Relaxed structures from a DFT study of Al on Rh's site at the 1/2⟨110⟩ edge dislocation in Rh (Fm-3m)

They can include metastable forms and reference structures, such as a clean host or a free molecule. Learned potentials proposed many of the starting structures, and made any amorphous part.

The defect in the dipole's cell (AlRh743), relaxed in PBEsol with the first 504 atoms held:
744
Lattice="41.6992 0 0 0.0692 26.1953 2.3156 0 0 9.2623" pbc="T T T"
Rh 36.153 1.019 0.745
Rh 14 1.176 0.719
Rh 38.925 1.153 0.724
Rh 0.006 1.285 0.7
Rh 11.214 1.309 0.691
Rh 2.791 1.379 0.671
Rh 5.601 1.407 0.656
Rh 8.422 1.389 0.664
Rh 22.491 7.32 0.716
Rh 25.157 7.276 0.715
Rh 27.825 7.275 0.715
Rh 30.493 7.317 0.715
Rh 19.832 7.403 0.717
Rh 33.156 7.396 0.716
Rh 17.188 7.516 0.725
Rh 35.806 7.503 0.72
Rh 38.43 7.634 0.739
Rh 27.861 0.737 0.801
Rh 30.628 0.792 0.788
Rh 33.389 0.894 0.767
Rh 14.578 7.658 0.751
Rh 12.017 7.824 0.811
Rh 41.007 7.792 0.788
Rh 1.848 7.905 0.868
Rh 4.384 7.889 0.949
Rh 9.481 7.899 0.9
Rh 6.939 7.875 0.963
Rh 7.033 3.547 1.344
Rh 12.718 3.399 1.441
Rh 1.308 3.503 1.411
Rh 9.903 3.521 1.391
Rh 4.162 3.551 1.354
Rh 23.738 2.932 1.529
Rh 26.478 2.904 1.532
Rh 29.216 2.93 1.529
Rh 20.998 3.008 1.517
Rh 31.953 3.004 1.519
Rh 18.252 3.119 1.499
Rh 34.696 3.109 1.502
Rh 37.447 3.234 1.481
Rh 15.493 3.253 1.474
Rh 40.213 3.371 1.452
Rh 29.138 9.481 1.477
Rh 31.776 9.541 1.483
Rh 34.407 9.638 1.492
Rh 37.022 9.764 1.509
Rh 13.395 9.936 1.548
Rh 39.62 9.91 1.537
Rh 34.248 16.243 1.51
Rh 36.844 16.389 1.54
Rh 0.509 10.043 1.577
Rh 3.093 10.103 1.615
Rh 5.663 10.103 1.632
Rh 8.229 10.099 1.623
Rh 10.809 10.058 1.59
Rh 39.457 16.518 1.558
Rh 0.388 16.619 1.567
Rh 3.026 16.684 1.574
Rh 5.665 16.708 1.577
Rh 8.304 16.691 1.575
Rh 5.607 5.671 1.94
Rh 2.731 5.662 2.002
Rh 8.459 5.662 1.965
Rh 11.401 5.601 2.108
Rh 16.992 5.339 2.244
Rh 35.967 5.327 2.25
Rh 14.24 5.472 2.208
Rh 38.702 5.452 2.223
Rh 41.498 5.583 2.156
Rh 30.432 11.698 2.241
Rh 7.062 25.436 2.25
Rh 22.426 5.138 2.272
Rh 25.132 5.09 2.277
Rh 27.836 5.09 2.277
Rh 30.541 5.136 2.273
Rh 19.714 5.225 2.262
Rh 33.25 5.219 2.264
Rh 33.052 11.78 2.257
Rh 35.662 11.901 2.276
Rh 38.263 12.043 2.299
Rh 12.157 12.201 2.336
Rh 40.862 12.181 2.328
Rh 32.866 18.359 2.256
Rh 35.438 18.519 2.309
Rh 38.056 18.652 2.33
Rh 1.667 18.846 2.336
Rh 40.704 18.763 2.335
Rh 4.334 18.893 2.336
Rh 7.002 18.897 2.336
Rh 9.669 18.858 2.336
Rh 34.92 25 2.33
Rh 37.693 25.135 2.309
Rh 12.598 25.284 2.283
Rh 40.458 25.262 2.287
Rh 1.52 25.368 2.266
Rh 4.286 25.429 2.251
Rh 9.834 25.385 2.261
Rh 1.765 12.274 2.36
Rh 4.365 12.309 2.383
Rh 6.959 12.308 2.386
Rh 9.555 12.281 2.368
Rh 32.139 24.871 2.355
Rh 15.391 1.105 3.046
Rh 37.538 1.086 3.05
Rh 12.607 1.247 3.021
Rh 40.314 1.221 3.028
Rh 1.398 1.339 3
Rh 4.191 1.401 2.976
Rh 7.014 1.404 2.972
Rh 9.82 1.358 2.991
Rh 23.824 7.293 3.031
Rh 26.491 7.27 3.03
Rh 29.16 7.291 3.031
Rh 21.16 7.357 3.032
Rh 31.826 7.352 3.031
Rh 34.484 7.447 3.033
Rh 18.507 7.456 3.035
Rh 15.878 7.583 3.05
Rh 37.122 7.566 3.042
Rh 31.704 13.924 3.019
Rh 34.305 14.039 3.05
Rh 29.246 0.758 3.112
Rh 32.009 0.839 3.093
Rh 34.77 0.955 3.071
Rh 13.291 7.742 3.093
Rh 39.725 7.71 3.074
Rh 0.58 7.864 3.14
Rh 36.904 14.182 3.078
Rh 39.507 14.319 3.099
Rh 0.423 14.427 3.116
Rh 10.9 14.44 3.12
Rh 3.044 14.491 3.131
Rh 5.663 14.512 3.139
Rh 8.281 14.496 3.134
Rh 36.52 20.767 3.131
Rh 39.245 20.887 3.111
Rh 0.26 20.987 3.099
Rh 2.967 21.057 3.092
Rh 5.671 21.086 3.089
Rh 8.376 21.067 3.091
Rh 3.115 7.908 3.229
Rh 10.748 7.88 3.169
Rh 33.753 20.635 3.176
Rh 5.66 7.875 3.282
Rh 8.213 7.888 3.255
Rh 2.727 3.541 3.696
Rh 5.598 3.55 3.658
Rh 8.47 3.543 3.677
Rh 11.318 3.47 3.736
Rh 25.108 2.911 3.847
Rh 27.847 2.91 3.847
Rh 22.369 2.965 3.84
Rh 30.584 2.962 3.841
Rh 19.627 3.06 3.824
Rh 33.324 3.054 3.827
Rh 16.875 3.184 3.803
Rh 36.07 3.17 3.808
Rh 14.108 3.325 3.774
Rh 38.828 3.302 3.783
Rh 41.604 3.441 3.75
Rh 27.818 9.467 3.79
Rh 30.457 9.506 3.795
Rh 33.093 9.586 3.803
Rh 35.717 9.698 3.815
Rh 38.323 9.835 3.837
Rh 14.689 9.859 3.846
Rh 32.954 16.171 3.806
Rh 35.545 16.317 3.842
Rh 1.567 23.199 3.843
Rh 9.782 23.215 3.841
Rh 4.304 23.256 3.836
Rh 7.043 23.263 3.835
Rh 12.102 10.006 3.884
Rh 40.914 9.983 3.872
Rh 1.802 10.084 3.913
Rh 4.38 10.106 3.942
Rh 6.945 10.101 3.946
Rh 9.517 10.087 3.924
Rh 38.149 16.457 3.866
Rh 40.77 16.573 3.879
Rh 1.706 16.656 3.886
Rh 4.346 16.701 3.892
Rh 6.985 16.704 3.892
Rh 9.623 16.667 3.887
Rh 32.239 22.713 3.938
Rh 35.018 22.852 3.903
Rh 37.778 22.985 3.877
Rh 40.526 23.104 3.858
Rh 9.921 5.642 4.338
Rh 4.181 5.672 4.271
Rh 7.027 5.668 4.258
Rh 1.252 5.631 4.398
Rh 15.623 5.404 4.545
Rh 12.839 5.542 4.488
Rh 40.089 5.519 4.515
Rh 23.779 5.109 4.591
Rh 26.484 5.084 4.593
Rh 29.188 5.107 4.591
Rh 21.071 5.178 4.583
Rh 31.895 5.173 4.585
Rh 18.355 5.279 4.57
Rh 34.607 5.27 4.573
Rh 37.33 5.388 4.554
Rh 31.743 11.733 4.564
Rh 34.359 11.836 4.581
Rh 36.964 11.971 4.602
Rh 39.562 12.115 4.629
Rh 34.145 18.441 4.602
Rh 36.742 18.589 4.638
Rh 39.378 18.711 4.65
Rh 36.308 25.068 4.635
Rh 39.076 25.2 4.614
Rh 0.14 25.319 4.592
Rh 11.216 25.34 4.587
Rh 2.901 25.405 4.573
Rh 5.673 25.44 4.565
Rh 8.449 25.417 4.569
Rh 0.464 12.235 4.659
Rh 10.856 12.248 4.668
Rh 3.066 12.298 4.689
Rh 5.662 12.311 4.703
Rh 8.256 12.3 4.695
Rh 0.334 18.808 4.651
Rh 3 18.874 4.652
Rh 5.669 18.9 4.652
Rh 8.336 18.883 4.652
Rh 30.748 24.82 4.686
Rh 33.53 24.933 4.658
Rh 0.006 1.285 5.331
Rh 11.214 1.309 5.322
Rh 2.791 1.379 5.302
Rh 5.601 1.407 5.287
Rh 8.422 1.389 5.295
Rh 22.491 7.32 5.347
Rh 25.157 7.276 5.346
Rh 27.825 7.275 5.346
Rh 30.493 7.317 5.347
Rh 19.832 7.403 5.348
Rh 33.156 7.396 5.347
Rh 27.861 0.737 5.432
Rh 30.628 0.792 5.419
Rh 33.389 0.894 5.398
Rh 36.153 1.019 5.376
Rh 14 1.176 5.35
Rh 38.925 1.153 5.355
Rh 17.188 7.516 5.356
Rh 35.806 7.503 5.351
Rh 38.43 7.634 5.37
Rh 14.578 7.658 5.382
Rh 12.017 7.824 5.443
Rh 41.007 7.792 5.419
Rh 33.005 13.975 5.351
Rh 35.604 14.11 5.38
Rh 38.204 14.253 5.405
Rh 40.813 14.378 5.423
Rh 1.733 14.465 5.44
Rh 9.59 14.474 5.443
Rh 37.885 20.829 5.435
Rh 40.603 20.94 5.42
Rh 1.614 21.026 5.41
Rh 9.729 21.04 5.409
Rh 4.32 21.077 5.406
Rh 7.023 21.083 5.405
Rh 1.848 7.905 5.5
Rh 9.481 7.899 5.531
Rh 4.354 14.506 5.452
Rh 6.972 14.509 5.454
Rh 32.336 20.574 5.542
Rh 35.145 20.702 5.464
Rh 4.384 7.889 5.58
Rh 6.939 7.875 5.594
Rh 1.308 3.503 6.042
Rh 7.033 3.547 5.975
Rh 9.903 3.521 6.022
Rh 4.162 3.551 5.985
Rh 20.998 3.008 6.148
Rh 18.252 3.119 6.13
Rh 34.696 3.109 6.133
Rh 37.447 3.234 6.112
Rh 15.493 3.252 6.105
Rh 12.718 3.399 6.072
Rh 40.213 3.371 6.083
Rh 29.138 9.481 6.108
Rh 31.776 9.541 6.114
Rh 34.407 9.638 6.123
Rh 37.022 9.764 6.14
Rh 34.248 16.243 6.141
Rh 5.673 23.266 6.15
Rh 23.738 2.932 6.16
Rh 26.478 2.904 6.163
Rh 29.216 2.93 6.161
Rh 31.953 3.004 6.15
Rh 13.395 9.936 6.179
Rh 39.62 9.91 6.169
Rh 0.509 10.043 6.208
Rh 3.093 10.103 6.246
Rh 10.809 10.058 6.221
Rh 36.844 16.389 6.171
Rh 39.457 16.518 6.189
Rh 0.388 16.619 6.198
Rh 3.026 16.684 6.205
Rh 5.665 16.708 6.208
Rh 8.304 16.691 6.206
Rh 33.633 22.782 6.235
Rh 36.4 22.92 6.205
Rh 39.153 23.047 6.183
Rh 0.198 23.155 6.166
Rh 2.935 23.233 6.154
Rh 8.413 23.245 6.153
Rh 11.152 23.174 6.163
Rh 5.663 10.103 6.263
Rh 8.229 10.099 6.254
Rh 2.731 5.662 6.633
Rh 5.607 5.671 6.571
Rh 8.459 5.662 6.597
Rh 11.401 5.601 6.739
Rh 14.24 5.472 6.839
Rh 41.498 5.583 6.787
Rh 22.426 5.138 6.903
Rh 25.132 5.09 6.908
Rh 27.836 5.09 6.908
Rh 30.541 5.136 6.904
Rh 19.714 5.225 6.893
Rh 33.25 5.219 6.895
Rh 16.992 5.339 6.875
Rh 35.967 5.327 6.881
Rh 38.702 5.452 6.854
Rh 30.432 11.698 6.872
Rh 33.052 11.78 6.888
Rh 35.662 11.901 6.907
Rh 38.263 12.043 6.93
Rh 32.866 18.359 6.887
Rh 35.438 18.519 6.94
Rh 37.693 25.135 6.94
Rh 12.598 25.284 6.914
Rh 40.458 25.262 6.919
Rh 1.52 25.368 6.897
Rh 4.286 25.429 6.883
Rh 7.062 25.436 6.881
Rh 9.834 25.385 6.892
Rh 12.157 12.201 6.967
Rh 40.862 12.181 6.959
Rh 1.765 12.274 6.991
Rh 4.365 12.309 7.014
Rh 6.959 12.308 7.017
Rh 9.555 12.281 6.999
Rh 38.056 18.652 6.961
Rh 1.667 18.846 6.967
Rh 40.704 18.763 6.967
Rh 4.334 18.893 6.967
Rh 7.002 18.897 6.967
Rh 9.669 18.858 6.967
Rh 32.139 24.871 6.986
Rh 34.92 25 6.961
Rh 1.398 1.339 7.631
Rh 4.191 1.401 7.607
Rh 7.014 1.404 7.603
Rh 9.82 1.358 7.622
Rh 31.704 13.924 7.65
Rh 29.246 0.758 7.742
Rh 32.009 0.839 7.724
Rh 34.77 0.955 7.702
Rh 15.391 1.105 7.677
Rh 37.538 1.086 7.681
Rh 12.607 1.247 7.652
Rh 40.314 1.221 7.659
Rh 23.824 7.293 7.662
Rh 26.491 7.27 7.661
Rh 29.16 7.291 7.662
Rh 21.16 7.357 7.663
Rh 31.826 7.352 7.662
Rh 34.484 7.447 7.663
Rh 18.507 7.456 7.666
Rh 15.878 7.583 7.681
Rh 37.122 7.566 7.673
Rh 13.291 7.742 7.723
Rh 39.725 7.71 7.705
Rh 34.305 14.039 7.682
Rh 36.904 14.182 7.709
Rh 39.507 14.319 7.73
Rh 0.423 14.427 7.747
Rh 39.245 20.887 7.742
Rh 0.26 20.987 7.73
Rh 2.967 21.057 7.723
Rh 5.671 21.086 7.721
Rh 8.376 21.067 7.722
Rh 0.58 7.864 7.771
Rh 10.748 7.88 7.8
Rh 10.9 14.44 7.751
Rh 3.044 14.491 7.762
Rh 5.663 14.512 7.77
Rh 8.281 14.496 7.765
Rh 33.753 20.635 7.808
Rh 36.52 20.767 7.763
Rh 3.115 7.909 7.86
Rh 5.66 7.875 7.913
Rh 8.213 7.888 7.885
Rh 2.727 3.541 8.327
Rh 5.598 3.55 8.288
Rh 8.47 3.543 8.308
Rh 16.874 3.183 8.434
Rh 36.07 3.17 8.439
Rh 14.108 3.325 8.405
Rh 38.828 3.302 8.414
Rh 41.604 3.441 8.381
Rh 11.318 3.469 8.366
Rh 27.818 9.467 8.421
Rh 30.457 9.506 8.426
Rh 33.093 9.586 8.434
Rh 35.717 9.698 8.446
Rh 32.954 16.171 8.437
Rh 25.108 2.911 8.478
Rh 27.847 2.91 8.478
Rh 22.369 2.965 8.471
Rh 30.584 2.962 8.472
Rh 19.627 3.06 8.455
Rh 33.324 3.054 8.457
Rh 38.323 9.835 8.468
Rh 14.689 9.859 8.477
Rh 12.102 10.006 8.515
Rh 40.914 9.983 8.503
Rh 1.802 10.084 8.544
Rh 35.545 16.317 8.473
Rh 38.149 16.457 8.497
Rh 40.77 16.573 8.51
Rh 1.706 16.656 8.517
Rh 4.346 16.701 8.523
Rh 6.985 16.704 8.523
Rh 9.623 16.667 8.518
Rh 35.018 22.852 8.534
Rh 37.778 22.985 8.508
Rh 40.526 23.104 8.489
Rh 1.567 23.199 8.474
Rh 9.782 23.215 8.472
Rh 4.304 23.256 8.467
Rh 7.043 23.263 8.466
Rh 4.38 10.106 8.573
Rh 6.945 10.101 8.577
Rh 9.517 10.087 8.555
Rh 32.239 22.713 8.569
Rh 4.181 5.672 8.902
Rh 7.027 5.668 8.889
Rh 1.251 5.631 9.029
Rh 9.921 5.642 8.969
Rh 12.839 5.542 9.119
Rh 40.089 5.519 9.145
Rh 23.779 5.109 9.221
Rh 26.484 5.084 9.224
Rh 29.188 5.107 9.222
Rh 21.071 5.178 9.214
Rh 31.895 5.173 9.216
Rh 18.355 5.279 9.201
Rh 34.607 5.27 9.204
Rh 15.623 5.404 9.176
Rh 37.33 5.388 9.185
Rh 31.743 11.733 9.195
Rh 34.359 11.836 9.212
Rh 36.964 11.971 9.233
Rh 34.145 18.441 9.233
Rh 39.076 25.2 9.245
Rh 0.14 25.319 9.223
Rh 11.216 25.34 9.218
Rh 2.901 25.405 9.204
Rh 5.673 25.44 9.196
Rh 8.449 25.417 9.2
Rh 39.562 12.115 9.259
Rh 0.464 12.235 9.29
Rh 10.856 12.248 9.299
Rh 3.066 12.298 9.32
Rh 5.662 12.311 9.334
Rh 8.256 12.3 9.326
Rh 36.742 18.589 9.269
Rh 39.378 18.711 9.28
Rh 0.334 18.808 9.282
Rh 3 18.874 9.282
Rh 5.669 18.9 9.283
Rh 8.336 18.883 9.282
Rh 30.748 24.82 9.317
Rh 33.53 24.933 9.288
Rh 36.308 25.068 9.266
Rh 33.005 13.975 9.982
Rh 35.604 14.11 10.011
Rh 38.204 14.253 10.035
Rh 1.614 21.026 10.041
Rh 9.729 21.04 10.04
Rh 4.32 21.078 10.036
Rh 7.023 21.083 10.036
Rh 40.813 14.378 10.054
Rh 1.733 14.465 10.071
Rh 4.354 14.506 10.083
Rh 6.972 14.509 10.085
Rh 9.59 14.474 10.074
Rh 35.145 20.702 10.095
Rh 37.885 20.829 10.066
Rh 40.603 20.94 10.051
Rh 32.336 20.574 10.173
Rh 36.4 22.92 10.836
Rh 39.153 23.047 10.813
Rh 0.198 23.155 10.796
Rh 2.935 23.233 10.785
Rh 8.413 23.245 10.784
Rh 11.152 23.174 10.794
Rh 5.673 23.266 10.781
Rh 33.633 22.782 10.866
Rh 16.783 1.03 0.742
Rh 25.085 0.739 0.802
Rh 22.315 0.794 0.791
Rh 19.55 0.899 0.767
Rh 29.073 16.067 1.43
Rh 21.224 9.547 1.483
Rh 23.86 9.484 1.476
Rh 26.498 9.464 1.473
Rh 18.596 9.647 1.495
Rh 15.986 9.781 1.515
Rh 21.351 16.124 1.463
Rh 31.658 16.116 1.468
Rh 18.773 16.246 1.506
Rh 16.179 16.406 1.538
Rh 13.568 16.535 1.559
Rh 10.94 16.633 1.568
Rh 22.66 18.295 2.118
Rh 25.213 18.307 2.072
Rh 27.783 18.286 2.091
Rh 22.576 11.703 2.237
Rh 25.194 11.667 2.226
Rh 27.811 11.664 2.228
Rh 30.325 18.261 2.168
Rh 19.957 11.783 2.256
Rh 17.35 11.913 2.277
Rh 14.753 12.064 2.305
Rh 20.128 18.335 2.282
Rh 17.586 18.53 2.313
Rh 14.973 18.669 2.335
Rh 12.329 18.78 2.336
Rh 18.156 25.002 2.328
Rh 15.37 25.153 2.306
Rh 23.729 24.79 2.387
Rh 26.546 24.768 2.397
Rh 29.355 24.786 2.383
Rh 20.938 24.872 2.359
Rh 21.31 13.923 3.021
Rh 23.909 13.88 2.984
Rh 26.504 13.864 2.975
Rh 29.1 13.87 2.988
Rh 18.711 14.044 3.049
Rh 26.475 0.732 3.119
Rh 20.934 0.841 3.095
Rh 23.699 0.761 3.113
Rh 18.167 0.963 3.071
Rh 16.115 14.198 3.079
Rh 13.513 14.338 3.101
Rh 16.532 20.782 3.138
Rh 13.8 20.906 3.113
Rh 11.085 21.004 3.098
Rh 19.315 20.638 3.19
Rh 22.224 20.537 3.339
Rh 30.874 20.53 3.303
Rh 25.127 20.51 3.415
Rh 27.961 20.499 3.412
Rh 25.221 16.076 3.728
Rh 27.788 16.067 3.733
Rh 22.541 9.51 3.794
Rh 25.179 9.469 3.789
Rh 19.909 9.592 3.804
Rh 17.289 9.711 3.819
Rh 22.649 16.095 3.755
Rh 30.367 16.08 3.762
Rh 20.064 16.168 3.809
Rh 17.476 16.327 3.842
Rh 14.876 16.473 3.867
Rh 12.256 16.589 3.88
Rh 20.83 22.712 3.942
Rh 18.041 22.86 3.909
Rh 15.277 23.003 3.878
Rh 12.525 23.124 3.856
Rh 23.677 22.634 4
Rh 26.547 22.626 4.026
Rh 29.411 22.626 3.993
Rh 23.958 18.291 4.41
Rh 26.511 18.301 4.383
Rh 29.059 18.265 4.439
Rh 23.886 11.679 4.546
Rh 26.503 11.66 4.541
Rh 29.121 11.676 4.549
Rh 21.416 18.297 4.512
Rh 31.595 18.293 4.531
Rh 21.266 11.742 4.56
Rh 18.651 11.843 4.582
Rh 16.051 11.987 4.606
Rh 13.456 12.138 4.636
Rh 18.87 18.444 4.604
Rh 16.284 18.603 4.643
Rh 13.654 18.729 4.65
Rh 16.759 25.082 4.634
Rh 13.983 25.221 4.61
Rh 11 18.823 4.652
Rh 22.329 24.818 4.693
Rh 25.132 24.772 4.71
Rh 27.955 24.769 4.708
Rh 19.543 24.936 4.66
Rh 22.611 13.896 5.316
Rh 25.209 13.868 5.291
Rh 27.802 13.863 5.295
Rh 30.402 13.89 5.318
Rh 25.086 0.74 5.433
Rh 22.316 0.795 5.421
Rh 19.552 0.899 5.398
Rh 16.781 1.032 5.374
Rh 20.008 13.979 5.353
Rh 17.412 14.123 5.379
Rh 14.816 14.272 5.407
Rh 12.208 14.395 5.426
Rh 15.163 20.847 5.439
Rh 12.441 20.959 5.421
Rh 17.913 20.713 5.478
Rh 20.747 20.578 5.562
Rh 23.69 20.513 5.704
Rh 26.536 20.502 5.738
Rh 29.4 20.505 5.691
Rh 26.505 16.073 6.045
Rh 21.224 9.548 6.113
Rh 23.861 9.485 6.107
Rh 26.498 9.466 6.105
Rh 18.596 9.647 6.126
Rh 15.988 9.784 6.147
Rh 21.359 16.12 6.095
Rh 23.941 16.07 6.057
Rh 29.076 16.067 6.06
Rh 31.66 16.116 6.099
Rh 18.775 16.25 6.146
Rh 16.184 16.406 6.175
Rh 13.569 16.536 6.19
Rh 10.941 16.634 6.199
Rh 19.438 22.783 6.244
Rh 16.659 22.933 6.208
Rh 13.899 23.067 6.182
Rh 25.11 22.629 6.336
Rh 27.977 22.621 6.332
Rh 22.246 22.658 6.286
Rh 30.834 22.656 6.278
Rh 22.698 18.261 6.74
Rh 25.226 18.301 6.703
Rh 27.788 18.288 6.718
Rh 30.327 18.262 6.8
Rh 22.575 11.702 6.869
Rh 25.192 11.671 6.859
Rh 27.811 11.665 6.86
Rh 19.959 11.781 6.887
Rh 17.352 11.918 6.91
Rh 14.753 12.065 6.936
Rh 20.181 18.359 6.89
Rh 17.608 18.53 6.945
Rh 15.37 25.153 6.938
Rh 14.979 18.669 6.96
Rh 12.332 18.78 6.967
Rh 23.726 24.789 7.018
Rh 26.544 24.767 7.027
Rh 29.356 24.785 7.014
Rh 20.935 24.871 6.991
Rh 18.151 25.008 6.963
Rh 21.309 13.934 7.648
Rh 23.912 13.872 7.617
Rh 26.504 13.867 7.608
Rh 29.1 13.871 7.62
Rh 26.475 0.733 7.749
Rh 20.934 0.842 7.726
Rh 23.698 0.76 7.744
Rh 18.169 0.962 7.701
Rh 18.706 14.032 7.677
Rh 16.114 14.2 7.711
Rh 13.513 14.338 7.732
Rh 13.802 20.906 7.744
Rh 11.085 21.004 7.73
Rh 19.32 20.635 7.824
Rh 16.535 20.779 7.77
Rh 30.876 20.531 7.934
Rh 22.253 20.518 7.967
Rh 25.116 20.509 8.047
Rh 27.957 20.5 8.043
Rh 22.541 9.511 8.426
Rh 25.179 9.47 8.42
Rh 19.909 9.592 8.435
Rh 22.64 16.101 8.386
Rh 25.214 16.086 8.362
Rh 27.787 16.067 8.364
Rh 30.365 16.082 8.394
Rh 20.066 16.161 8.437
Rh 17.289 9.71 8.45
Rh 17.484 16.334 8.474
Rh 14.878 16.472 8.497
Rh 12.257 16.59 8.511
Rh 18.049 22.857 8.54
Rh 15.279 23.002 8.509
Rh 12.525 23.124 8.488
Rh 23.682 22.642 8.638
Rh 29.412 22.625 8.623
Rh 20.845 22.698 8.58
Rh 26.542 22.626 8.655
Rh 23.911 18.311 9.044
Rh 26.503 18.302 9.017
Al 21.413 18.322 9.137
Rh 29.047 18.266 9.069
Rh 21.266 11.744 9.194
Rh 23.884 11.68 9.179
Rh 26.502 11.662 9.173
Rh 29.121 11.676 9.18
Rh 18.652 11.842 9.215
Rh 16.05 11.986 9.238
Rh 31.59 18.294 9.162
Rh 18.92 18.449 9.245
Rh 13.984 25.221 9.241
Rh 13.455 12.137 9.267
Rh 16.291 18.604 9.272
Rh 13.667 18.728 9.282
Rh 11.005 18.824 9.283
Rh 22.329 24.822 9.321
Rh 25.135 24.776 9.342
Rh 27.954 24.769 9.338
Rh 19.547 24.934 9.289
Rh 16.759 25.081 9.265
Rh 22.609 13.9 9.945
Rh 25.205 13.872 9.923
Rh 27.8 13.865 9.927
Rh 30.401 13.89 9.949
Rh 20.01 13.981 9.979
Rh 17.414 14.122 10.009
Rh 14.816 14.271 10.038
Rh 12.207 14.395 10.057
Rh 17.916 20.71 10.106
Rh 15.166 20.847 10.07
Rh 12.443 20.958 10.051
Rh 20.753 20.549 10.204
Rh 23.693 20.527 10.346
Rh 29.403 20.505 10.321
Rh 26.541 20.501 10.369
Rh 23.926 16.088 10.683
Rh 26.5 16.078 10.673
Rh 16.658 22.932 10.838
Rh 13.9 23.066 10.814
Rh 22.245 22.658 10.917
Rh 30.834 22.656 10.909
Rh 19.433 22.784 10.871
Rh 25.119 22.631 10.969
Rh 27.978 22.621 10.962
